Relaxed structures: Fm-3m Al(110) on P42/n Zr3Si(110)

8 cells of Al(110) on 1 of Zr3Si(110), with [1-10] along [001]; the film is strained by −2.2% and −3.4% in the plane and +3.0% along its normal. The learned potential PET-MAD placed the film on the substrate, for up to three pairs of terminations. DFT then relaxed up to 6 Å on each side of the interface, with the rest of the substrate held and the rest of the film rigid, and the same atoms of each slab alone.

The interface (Al72Si16Zr48), relaxed in r2SCAN+rVV10:
136
Lattice="5.4323 0 0 0 15.557 0 0 0 40.96" pbc="T T F"
Zr 5.356 3.637 6.749
Zr 2.787 11.416 6.749
Si 4.014 1.304 7.038
Si 4.133 9.082 7.036
Zr 1.315 0.885 7.596
Si 1.267 5.886 7.644
Zr 1.403 8.665 7.596
Si 1.447 13.664 7.644
Zr 4.049 6.508 8.029
Zr 4.099 14.288 8.026
Zr 2.715 3.608 8.157
Zr 0.005 11.387 8.162
Zr 0.067 4.177 9.736
Zr 2.652 11.956 9.736
Zr 4.25 1.301 9.799
Zr 3.909 9.078 9.798
Si 1.587 1.918 10.17
Zr 1.501 6.947 10.199
Si 1.138 9.695 10.171
Zr 1.22 14.725 10.199
Si 4.268 6.512 10.818
Si 3.885 14.29 10.816
Zr 2.893 4.086 11.353
Zr 5.258 11.86 11.352
Zr 2.768 0.812 12.521
Zr 5.38 8.591 12.521
Zr 0.181 2.408 12.606
Zr 2.535 10.186 12.606
Zr 0.181 5.371 13.009
Zr 2.535 13.149 13.009
Zr 2.768 6.966 13.094
Zr 5.38 14.745 13.094
Zr 2.897 3.688 14.289
Zr 5.252 11.466 14.289
Si 4.279 1.267 14.772
Si 3.87 9.046 14.772
Zr 1.509 0.86 15.407
Si 1.562 5.854 15.43
Zr 1.207 8.639 15.407
Si 1.154 13.633 15.43
Zr 4.226 6.489 15.836
Zr 3.923 14.268 15.836
Zr 0.057 3.592 15.909
Zr 2.659 11.37 15.909
Zr 3.956 1.275 17.538
Zr 2.696 4.136 17.471
Zr 4.192 9.053 17.538
Zr 0.02 11.914 17.471
Si 1.173 1.888 17.999
Zr 1.197 6.876 18.029
Si 1.543 9.667 17.998
Zr 1.518 14.655 18.029
Si 3.942 6.523 18.627
Si 4.205 14.302 18.627
Zr 5.219 3.969 19.283
Zr 2.928 11.748 19.284
Zr 2.738 2.15 20.3
Zr 2.372 5.317 20.316
Zr 5.412 9.928 20.3
Zr 0.343 13.096 20.315
Zr 0.043 0.691 20.382
Zr 2.672 8.47 20.382
Zr 5.263 6.727 21.19
Zr 2.885 14.504 21.191
Al 1.049 3.649 22.026
Al 1.662 11.432 22.029
Al 3.951 4.09 22.201
Al 4.195 11.866 22.199
Al 1.42 1.037 22.834
Al 4.108 1.109 22.827
Al 1.295 8.818 22.833
Al 4.04 8.888 22.827
Al 2.592 6.393 22.935
Al 0.123 14.169 22.935
Al 5.355 6.821 24.136
Al 2.793 14.599 24.137
Al 2.633 3.003 24.283
Al 5.362 3.05 24.323
Al 0.08 10.782 24.283
Al 2.784 10.828 24.323
Al 1.333 0.978 25.614
Al 4.083 1.013 25.626
Al 1.359 5.045 25.575
Al 3.996 5.015 25.584
Al 1.38 8.757 25.614
Al 4.063 8.791 25.626
Al 1.354 12.824 25.575
Al 4.15 12.793 25.585
Al 2.7 2.997 27.047
Al 0.013 10.775 27.048
Al 5.423 3.03 27.064
Al 2.709 6.904 27.078
Al 5.427 6.898 27.063
Al 2.722 10.809 27.064
Al 0.004 14.682 27.078
Al 2.719 14.677 27.064
Al 1.357 1.068 28.521
Al 4.073 1.068 28.521
Al 1.357 4.957 28.521
Al 4.073 4.957 28.521
Al 1.357 8.846 28.521
Al 4.073 8.846 28.521
Al 1.357 12.736 28.521
Al 4.073 12.736 28.521
Al 0 3.012 29.987
Al 2.716 3.012 29.987
Al 0 6.901 29.987
Al 2.716 6.901 29.987
Al 0 10.79 29.987
Al 2.716 10.79 29.987
Al 0 14.68 29.987
Al 2.716 14.68 29.987
Al 1.359 1.069 31.408
Al 4.075 1.069 31.408
Al 1.359 4.958 31.408
Al 4.075 4.958 31.408
Al 1.359 8.847 31.408
Al 4.075 8.847 31.408
Al 1.359 12.737 31.408
Al 4.075 12.737 31.408
Al 0.002 3.013 32.886
Al 2.718 3.013 32.886
Al 0.002 6.902 32.886
Al 2.718 6.902 32.886
Al 0.002 10.791 32.886
Al 2.718 10.791 32.886
Al 0.002 14.68 32.886
Al 2.718 14.68 32.886
Al 1.36 1.069 34.282
Al 4.076 1.069 34.282
Al 1.36 4.958 34.282
Al 4.076 4.958 34.282
Al 1.36 8.847 34.282
Al 4.076 8.847 34.282
Al 1.36 12.736 34.282
Al 4.076 12.736 34.282

The strained slab of Fm-3m Al(110) alone (Al72), relaxed in r2SCAN+rVV10:
72
Lattice="5.4323 0 0 0 15.557 0 0 0 25.6" pbc="T T F"
Al 1.355 1.045 7.065
Al 4.071 1.045 7.065
Al 1.355 4.933 7.065
Al 4.071 4.933 7.065
Al 1.355 8.823 7.065
Al 4.071 8.823 7.065
Al 1.355 12.712 7.064
Al 4.071 12.712 7.065
Al 2.713 2.989 8.448
Al 5.429 2.989 8.448
Al 2.713 6.878 8.447
Al 5.429 6.878 8.447
Al 2.713 10.768 8.448
Al 5.429 10.768 8.448
Al 2.713 14.657 8.447
Al 5.429 14.657 8.447
Al 1.355 1.044 9.906
Al 4.071 1.044 9.906
Al 1.355 4.934 9.906
Al 4.071 4.934 9.907
Al 1.355 8.823 9.906
Al 4.071 8.823 9.906
Al 1.355 12.713 9.906
Al 4.071 12.712 9.906
Al 2.712 2.989 11.32
Al 5.428 2.989 11.32
Al 2.712 6.879 11.32
Al 5.428 6.879 11.32
Al 2.712 10.768 11.32
Al 5.428 10.768 11.32
Al 2.712 14.657 11.32
Al 5.428 14.657 11.32
Al 1.353 1.045 12.798
Al 4.069 1.045 12.798
Al 1.353 4.934 12.798
Al 4.069 4.934 12.798
Al 1.353 8.823 12.798
Al 4.069 8.823 12.798
Al 1.353 12.713 12.798
Al 4.069 12.713 12.798
Al 2.712 2.989 14.264
Al 5.428 2.989 14.264
Al 2.712 6.878 14.264
Al 5.428 6.878 14.264
Al 2.712 10.767 14.264
Al 5.428 10.767 14.264
Al 2.712 14.656 14.264
Al 5.428 14.656 14.264
Al 1.355 1.046 15.686
Al 4.071 1.046 15.686
Al 1.355 4.935 15.686
Al 4.071 4.935 15.686
Al 1.355 8.824 15.686
Al 4.071 8.824 15.686
Al 1.355 12.714 15.686
Al 4.071 12.714 15.686
Al 2.714 2.99 17.164
Al 5.43 2.99 17.164
Al 2.714 6.879 17.164
Al 5.43 6.879 17.164
Al 2.714 10.768 17.164
Al 5.43 10.768 17.164
Al 2.714 14.657 17.164
Al 5.43 14.657 17.164
Al 1.356 1.046 18.559
Al 4.072 1.046 18.559
Al 1.356 4.935 18.559
Al 4.072 4.935 18.559
Al 1.356 8.824 18.559
Al 4.072 8.824 18.559
Al 1.356 12.713 18.559
Al 4.072 12.713 18.559

The interface (Al72Si16Zr48), relaxed in r2SCAN+rVV10:
136
Lattice="5.4323 0 0 0 15.557 0 0 0 40.96" pbc="T T F"
Zr 2.83 0.613 6.791
Zr 5.299 8.398 6.785
Zr 0.412 2.328 7.038
Zr 2.289 10.094 7.038
Zr 2.654 7.061 7.302
Zr 0.064 14.838 7.3
Zr 0.002 5.36 7.465
Zr 2.696 13.145 7.456
Zr 2.834 3.683 8.41
Zr 5.308 11.466 8.41
Si 4.295 1.264 8.991
Si 3.849 9.043 8.99
Zr 1.544 0.858 9.624
Si 1.55 5.846 9.648
Zr 1.168 8.632 9.623
Si 1.162 13.626 9.648
Zr 4.181 6.498 10.04
Zr 3.963 14.277 10.041
Zr 0.04 3.598 10.085
Zr 2.669 11.374 10.077
Zr 2.664 4.176 11.732
Zr 0.052 11.954 11.732
Zr 3.923 1.289 11.78
Zr 4.226 9.068 11.78
Si 1.154 1.924 12.187
Zr 1.207 6.918 12.209
Si 1.562 9.703 12.187
Zr 1.509 14.697 12.209
Si 3.87 6.511 12.844
Si 4.279 14.29 12.844
Zr 5.252 4.091 13.327
Zr 2.897 11.869 13.327
Zr 5.38 0.812 14.523
Zr 2.768 8.591 14.523
Zr 2.535 2.408 14.607
Zr 0.181 10.186 14.607
Zr 2.535 5.371 15.01
Zr 0.181 13.149 15.01
Zr 5.38 6.966 15.095
Zr 2.768 14.745 15.095
Zr 5.217 3.691 16.288
Zr 2.932 11.469 16.288
Si 3.878 1.283 16.794
Si 4.272 9.061 16.794
Zr 1.232 0.864 17.424
Si 1.159 5.829 17.421
Zr 1.486 8.643 17.424
Si 1.558 13.607 17.422
Zr 3.924 6.489 17.732
Zr 4.225 14.268 17.731
Zr 2.683 3.604 17.996
Zr 0.035 11.382 17.997
Zr 0.002 4.066 19.5
Zr 2.717 11.845 19.5
Zr 4.192 1.221 19.586
Zr 3.96 9 19.585
Si 1.529 1.855 19.968
Zr 1.4 6.797 19.959
Si 1.19 9.634 19.968
Zr 1.319 14.576 19.959
Si 4.064 6.334 20.416
Si 4.087 14.113 20.415
Zr 2.818 3.923 21.494
Zr 5.332 11.702 21.494
Al 2.677 0.584 21.947
Al 0.042 8.362 21.947
Al 0.041 2.516 22.108
Al 0.183 5.278 22.09
Al 2.678 10.294 22.108
Al 2.537 13.058 22.09
Al 2.664 6.715 22.622
Al 0.056 14.496 22.621
Al 4.086 0.784 24.145
Al 1.456 4.323 24.138
Al 4.112 4.396 24.1
Al 4.065 8.564 24.144
Al 1.264 12.102 24.138
Al 4.04 12.175 24.099
Al 1.353 0.875 24.153
Al 1.367 8.653 24.152
Al 0.029 6.457 25.418
Al 2.69 14.235 25.418
Al 2.728 6.497 25.463
Al 5.423 14.276 25.463
Al 0.002 2.6 25.681
Al 2.747 2.584 25.723
Al 2.717 10.378 25.681
Al 5.404 10.362 25.723
Al 1.357 0.58 27.026
Al 4.075 0.573 27.024
Al 1.373 4.586 27.023
Al 4.085 4.586 27.019
Al 1.362 8.358 27.026
Al 4.077 8.351 27.024
Al 1.347 12.364 27.023
Al 4.067 12.364 27.019
Al 0.001 2.575 28.495
Al 2.718 2.575 28.495
Al 0.001 6.465 28.495
Al 2.718 6.465 28.495
Al 0.001 10.354 28.495
Al 2.718 10.354 28.495
Al 0.001 14.243 28.495
Al 2.718 14.243 28.495
Al 1.361 0.63 29.962
Al 4.077 0.63 29.962
Al 1.361 4.519 29.962
Al 4.077 4.519 29.962
Al 1.361 8.409 29.962
Al 4.077 8.409 29.962
Al 1.361 12.298 29.962
Al 4.077 12.298 29.962
Al 0.003 2.576 31.383
Al 2.72 2.576 31.383
Al 0.003 6.466 31.383
Al 2.72 6.466 31.383
Al 0.003 10.355 31.383
Al 2.72 10.355 31.383
Al 0.003 14.244 31.383
Al 2.72 14.244 31.383
Al 1.362 0.631 32.861
Al 4.079 0.631 32.861
Al 1.362 4.52 32.861
Al 4.079 4.52 32.861
Al 1.362 8.409 32.861
Al 4.079 8.409 32.861
Al 1.362 12.299 32.861
Al 4.079 12.299 32.861
Al 0.004 2.576 34.257
Al 2.72 2.576 34.257
Al 0.004 6.465 34.257
Al 2.72 6.465 34.257
Al 0.004 10.355 34.257
Al 2.72 10.355 34.257
Al 0.004 14.244 34.257
Al 2.72 14.244 34.257

The interface (Al72Si16Zr48), relaxed in r2SCAN+rVV10:
136
Lattice="5.4323 0 0 0 15.557 0 0 0 40.32" pbc="T T F"
Zr 0.053 4.2 6.603
Zr 2.668 11.973 6.6
Zr 4.152 1.279 6.698
Zr 3.998 9.053 6.694
Si 1.453 1.847 6.878
Si 1.269 9.623 6.88
Zr 1.503 6.863 7.057
Zr 1.216 14.641 7.056
Si 4.25 6.471 7.535
Si 3.903 14.249 7.536
Zr 2.835 4.019 8.061
Zr 5.328 11.797 8.062
Zr 5.405 8.553 9.247
Zr 2.739 0.773 9.25
Zr 0.082 2.443 9.317
Zr 2.632 10.223 9.319
Zr 0.19 5.349 9.682
Zr 2.52 13.128 9.682
Zr 2.767 6.977 9.807
Zr 5.381 14.756 9.808
Zr 2.875 3.684 11.038
Zr 5.266 11.468 11.036
Si 4.279 1.267 11.494
Si 3.87 9.046 11.494
Zr 1.509 0.86 12.13
Zr 1.207 8.639 12.13
Si 1.562 5.854 12.152
Si 1.154 13.633 12.152
Zr 0.052 3.603 12.606
Zr 4.226 6.489 12.559
Zr 2.664 11.382 12.606
Zr 3.923 14.268 12.559
Zr 2.664 4.176 14.231
Zr 0.052 11.954 14.231
Zr 3.923 1.289 14.279
Zr 4.226 9.068 14.279
Si 1.154 1.924 14.686
Zr 1.207 6.918 14.708
Si 1.562 9.703 14.686
Zr 1.509 14.697 14.708
Si 3.87 6.511 15.343
Si 4.279 14.29 15.343
Zr 5.248 4.094 15.865
Zr 2.9 11.873 15.865
Zr 5.334 0.864 16.956
Zr 2.816 8.643 16.955
Zr 2.524 2.43 17.1
Zr 0.193 10.209 17.1
Zr 2.554 5.388 17.575
Zr 5.302 6.896 17.638
Zr 0.162 13.166 17.575
Zr 2.846 14.675 17.638
Zr 5.23 3.711 18.847
Zr 2.919 11.489 18.847
Si 3.879 1.346 19.214
Si 4.271 9.124 19.213
Zr 1.237 0.664 19.575
Zr 1.481 8.443 19.573
Si 1.204 5.812 20.005
Si 1.514 13.59 20.005
Zr 3.915 6.725 20.508
Zr 4.234 14.504 20.507
Zr 2.482 3.366 20.64
Zr 0.235 11.144 20.64
Al 5.122 1.905 21.437
Al 3.028 9.682 21.438
Al 5.21 4.586 21.745
Al 2.94 12.363 21.744
Al 2.53 0.944 22.14
Al 0.189 8.721 22.139
Al 2.5 5.287 22.516
Al 0.219 13.067 22.515
Al 1.212 3.081 23.512
Al 3.888 3.059 23.54
Al 4.092 7.098 23.525
Al 4.264 10.837 23.539
Al 1.507 10.86 23.512
Al 4.061 14.878 23.525
Al 1.369 7.117 23.891
Al 1.351 14.895 23.891
Al 5.373 5.069 24.951
Al 2.78 12.847 24.95
Al 5.355 1.238 25.081
Al 2.666 1.263 25.138
Al 0.054 9.041 25.138
Al 2.798 9.016 25.081
Al 2.689 5.062 25.177
Al 0.032 12.84 25.177
Al 1.315 3.17 26.534
Al 4.093 7.039 26.516
Al 1.406 10.948 26.534
Al 4.06 14.817 26.516
Al 4.054 3.175 26.557
Al 1.364 7.041 26.593
Al 4.099 10.954 26.557
Al 1.357 14.819 26.593
Al 0.002 1.218 28.018
Al 2.718 1.218 28.018
Al 0.002 5.107 28.018
Al 2.718 5.107 28.018
Al 0.002 8.997 28.018
Al 2.718 8.997 28.018
Al 0.002 12.886 28.018
Al 2.718 12.886 28.018
Al 1.361 3.162 29.484
Al 4.078 3.162 29.484
Al 1.361 7.051 29.484
Al 4.078 7.051 29.484
Al 1.361 10.941 29.484
Al 4.078 10.941 29.484
Al 1.361 14.83 29.484
Al 4.078 14.83 29.484
Al 0.004 1.219 30.905
Al 2.72 1.219 30.905
Al 0.004 5.109 30.905
Al 2.72 5.109 30.905
Al 0.004 8.998 30.905
Al 2.72 8.998 30.905
Al 0.004 12.887 30.905
Al 2.72 12.887 30.905
Al 1.363 3.163 32.383
Al 4.079 3.163 32.383
Al 1.363 7.052 32.383
Al 4.079 7.052 32.383
Al 1.363 10.941 32.383
Al 4.079 10.941 32.383
Al 1.363 14.831 32.383
Al 4.079 14.831 32.383
Al 0.005 1.219 33.779
Al 2.721 1.219 33.779
Al 0.005 5.108 33.779
Al 2.721 5.108 33.779
Al 0.005 8.997 33.779
Al 2.721 8.997 33.779
Al 0.005 12.887 33.779
Al 2.721 12.887 33.779
